YTaPb (P4/nmm)

YTaPb was built from YTaGe (P4/nmm; itself a constructed crystal) by replacing Ge by Pb.

r2SCAN: meta-GGA DFT (our DFT code), gave the structure
HSE06: hybrid DFT (our DFT code), relaxed for itself
PBEsol: plane-wave DFT (our DFT code), relaxed for itself
PET-MAD-S 1.6: machine-learned potential, relaxed for itself

Computing times, on virtual CPUs of a shared AMD EPYC server
Method | k-points | One run
r2SCAN (our DFT code) | 9×9×5 | 37 s on 1 CPU
r2SCAN (VASP) | 9×9×5 | not given
PBEsol (our DFT code) | 9×9×5 | 25 s on 1 CPU
r2SCAN+rVV10 (our DFT code) | 9×9×5 | 23 s on 1 CPU
HSE06 (our DFT code) | 7×7×4 | 32 s on 4 CPUs
HISS (our DFT code) | 7×7×4 | 30 s on 4 CPUs
PET-MAD-S 1.6 | n/a | under 1 s on 1 CPU
One run is the wall time to compute the 6-atom cell from scratch, at fixed geometry with those k-points, plus any analysis of its bands, orbitals and charges, which differs between methods.

HSE06 tends to make a metal's bands too wide and its moments too large, so a GGA is often nearer to measurement. The density of states is a broadened average over interpolated bands, and can be 20% or more from the value at the Fermi level itself.

Tetragonal, P4/nmm (No. 129, origin choice 1), with a = 4.238 Å, c = 8.140 Å
Pb 2c (0, 1/2, 0.260)
Y 2c (1/2, 0, 0.340)
Ta 2a (0, 0, 0)

At 0 K, PBEsol finds almost no stiffness against one strain, though HSE06 finds no imaginary vibration at the zone centre.

Property | r2SCAN | HSE06 | PBEsol | PET-MAD-S 1.6
Formation energy (eV/atom) | −0.260 | −0.276 | −0.187 | −0.248
Volume per atom (Å³) | 24.37 | 24.29 | 23.67 | 24.39
Bulk modulus (GPa) | n/a | 98 | n/a | n/a
Density of states at E_F (states/eV per atom) | 0.86 | 0.73 | 0.92 | n/a
Shear modulus (GPa) | n/a | 42 | n/a | n/a
Highest phonon at Γ (cm⁻¹) | n/a | 175 | 177 | 179

It has no band gap in r2SCAN, and the states at the Fermi level are mainly Y d and Ta d. It has none in HSE06 or HISS either. BEEF-vdW in the program VASP disagrees on the formation energy, giving −0.062 eV/atom.